Relaxed structures from a DFT study of these cases:
- Cu in place of one Co atom in the top plane of the Co/Si-terminated CoSi2(110) surface
- Cu in place of one Co atom 1.9 Å below the Co/Si-terminated CoSi2(110) surface
- Cu in place of one Co atom 3.8 Å below the Co/Si-terminated CoSi2(110) surface

They can include metastable forms, forms that only their symmetry keeps from distorting, and reference structures, such as a clean host or a free molecule. Many lattices were held, and may come from another functional. Learned potentials proposed many of the starting structures, and made any amorphous part.

A slab (23 Co, 1 Cu and 48 Si atoms), relaxed in rev-vdW-DF2 with the first 24 atoms held:
72
Lattice="9.2596 0 0 -3.0865 8.73 0 0 0 23" pbc="T T F"
Si 0.772 1.091 5.5
Co 3.086 1.091 5.5
Si 5.401 1.091 5.5
Co 0 3.274 5.5
Si 2.315 3.274 5.5
Si 6.945 3.274 5.5
Si -0.772 5.456 5.5
Si 3.858 5.456 5.5
Co 6.173 5.456 5.5
Si 0.772 7.639 5.5
Co 3.086 7.639 5.5
Si 5.402 7.639 5.5
Co 0 0 7.39
Si 2.315 0 7.39
Si 6.945 0 7.39
Si -0.772 2.183 7.39
Si 3.858 2.183 7.39
Co 6.173 2.183 7.39
Si 0.772 4.365 7.39
Co 3.087 4.365 7.39
Si 5.401 4.365 7.39
Si -2.315 6.548 7.39
Co 0 6.548 7.39
Si 2.315 6.548 7.39
Si 0.764 1.079 9.305
Co 3.085 1.09 9.279
Si 5.402 1.095 9.291
Co 0.001 3.272 9.279
Si 2.316 3.275 9.287
Si 6.941 3.272 9.291
Si -0.767 5.457 9.291
Si 3.858 5.455 9.287
Co 6.174 5.458 9.278
Si 0.773 7.634 9.291
Co 3.089 7.639 9.278
Si 5.411 7.65 9.305
Co 0.001 -0.001 11.232
Si 6.939 0.001 11.166
Si 3.857 2.18 11.179
Co 6.173 2.182 11.183
Si 8.485 2.188 11.166
Si 0.772 4.362 11.179
Co 3.088 4.364 11.171
Si 5.403 4.367 11.179
Si -2.31 6.54 11.166
Co 0.002 6.546 11.183
Si 2.318 6.548 11.179
Si -0.763 8.728 11.166
Co 3.078 1.085 13.031
Co 0 3.262 13.03
Co 6.176 5.466 13.03
Co 3.098 7.643 13.03
Si 0.783 1.104 13.119
Si 5.405 1.105 13.11
Si 2.328 3.289 13.106
Si 6.933 3.266 13.11
Si 3.848 5.438 13.106
Si -0.757 5.462 13.11
Si 0.771 7.623 13.11
Si 5.393 7.623 13.119
Si 2.444 0.046 15.008
Si 3.841 2.159 14.968
Co 6.175 2.181 14.979
Si -0.768 2.317 15.008
Si 0.758 4.338 14.967
Co 3.088 4.364 14.968
Si 5.418 4.389 14.968
Si 6.945 6.41 15.008
Co 0.001 6.547 14.98
Si 2.335 6.569 14.968
Si 3.733 8.682 15.007
Cu -3.085 8.728 15.174

A slab (23 Co, 1 Cu and 48 Si atoms), relaxed in rev-vdW-DF2 with the first 24 atoms held:
72
Lattice="9.2596 0 0 -3.0865 8.73 0 0 0 23" pbc="T T F"
Si 0.772 1.091 5.5
Co 3.086 1.091 5.5
Si 5.401 1.091 5.5
Co 0 3.274 5.5
Si 2.315 3.274 5.5
Si 6.945 3.274 5.5
Si -0.772 5.456 5.5
Si 3.858 5.456 5.5
Co 6.173 5.456 5.5
Si 0.772 7.639 5.5
Co 3.086 7.639 5.5
Si 5.402 7.639 5.5
Co 0 0 7.39
Si 2.315 0 7.39
Si 6.945 0 7.39
Si -0.772 2.183 7.39
Si 3.858 2.183 7.39
Co 6.173 2.183 7.39
Si 0.772 4.365 7.39
Co 3.087 4.365 7.39
Si 5.401 4.365 7.39
Si -2.315 6.548 7.39
Co 0 6.548 7.39
Si 2.315 6.548 7.39
Si 0.768 1.083 9.295
Co 3.087 1.091 9.302
Si 5.406 1.1 9.295
Co 0.001 3.273 9.283
Si 2.321 3.28 9.295
Si 6.944 3.264 9.284
Si -0.762 5.46 9.284
Si 3.848 5.452 9.284
Co 6.173 5.456 9.285
Si 0.765 7.632 9.295
Co 3.085 7.64 9.283
Si 5.402 7.649 9.284
Si 5.383 4.339 11.128
Si -2.297 6.573 11.128
Si 2.327 0.016 11.199
Si 6.941 0.006 11.165
Si -0.767 2.176 11.166
Si 3.847 2.165 11.199
Co 6.168 2.191 11.198
Si 0.779 4.363 11.166
Co 3.096 4.362 11.198
Co -0.009 6.549 11.198
Si 2.307 6.549 11.165
Co -3.081 8.722 11.198
Co -0.006 3.278 13.028
Co 3.093 7.634 13.026
Si 0.75 1.099 13.12
Co 3.087 1.091 13.121
Si 5.423 1.083 13.12
Si 6.967 3.193 13.134
Si 2.301 3.291 13.12
Si 3.776 5.449 13.133
Si -0.688 5.462 13.134
Cu 6.174 5.456 13.055
Si 0.787 7.621 13.12
Si 5.38 7.719 13.133
Si 3.923 2.273 14.887
Si -0.835 8.638 14.887
Si -0.711 2.206 14.997
Co 6.199 2.194 14.988
Si 0.77 4.301 14.997
Co 3.091 4.392 14.987
Co -0.002 6.52 14.987
Si 2.319 6.612 14.996
Si 3.799 8.705 14.996
Co 6.149 8.717 14.987
Si 5.44 4.417 15.127
Si 6.908 6.494 15.127

A slab (23 Co, 1 Cu and 48 Si atoms), relaxed in rev-vdW-DF2 with the first 24 atoms held:
72
Lattice="9.2596 0 0 -3.0865 8.73 0 0 0 23" pbc="T T F"
Si 0.772 1.091 5.5
Co 3.086 1.091 5.5
Si 5.401 1.091 5.5
Co 0 3.274 5.5
Si 2.315 3.274 5.5
Si 6.945 3.274 5.5
Si -0.772 5.456 5.5
Si 3.858 5.456 5.5
Co 6.173 5.456 5.5
Si 0.772 7.639 5.5
Co 3.086 7.639 5.5
Si 5.402 7.639 5.5
Co 0 0 7.39
Si 2.315 0 7.39
Si 6.945 0 7.39
Si -0.772 2.183 7.39
Si 3.858 2.183 7.39
Co 6.173 2.183 7.39
Si 0.772 4.365 7.39
Co 3.087 4.365 7.39
Si 5.401 4.365 7.39
Si -2.315 6.548 7.39
Co 0 6.548 7.39
Si 2.315 6.548 7.39
Si 0.784 1.108 9.246
Si 5.39 7.622 9.245
Co 3.08 1.09 9.291
Si 5.397 1.105 9.288
Co 0.001 3.267 9.291
Si 2.326 3.289 9.295
Si 6.93 3.274 9.288
Si 3.848 5.441 9.295
Si -0.757 5.456 9.288
Co 6.172 5.463 9.291
Si 0.777 7.625 9.288
Co 3.093 7.64 9.291
Cu 0 -0.001 11.238
Si 6.862 0.002 11.182
Si 3.861 2.187 11.19
Co 6.175 2.182 11.197
Si 8.459 2.26 11.183
Si 0.776 4.368 11.19
Co 3.087 4.365 11.199
Si 5.398 4.361 11.19
Si -2.285 6.469 11.183
Co -0.001 6.548 11.197
Si 2.313 6.542 11.19
Si -0.688 8.728 11.183
Co 3.077 1.086 13.045
Co 0 3.262 13.046
Co 6.175 5.467 13.046
Co 3.097 7.643 13.043
Si 5.401 1.106 13.144
Si 2.329 3.291 13.138
Si 6.93 3.269 13.143
Si 3.846 5.438 13.138
Si -0.756 5.46 13.143
Si 0.774 7.623 13.144
Si 0.788 1.111 13.236
Si 5.386 7.617 13.237
Co 0.001 -0.001 15.033
Si 2.352 0.02 15.01
Si -0.766 2.219 15.005
Si 3.835 2.154 14.982
Co 6.167 2.186 15
Si 0.757 4.336 14.978
Co 3.088 4.365 15.004
Si 5.42 4.394 14.98
Co 0.008 6.542 15
Si 6.941 6.509 15.005
Si 2.342 6.578 14.985
Si 3.822 8.707 15.011
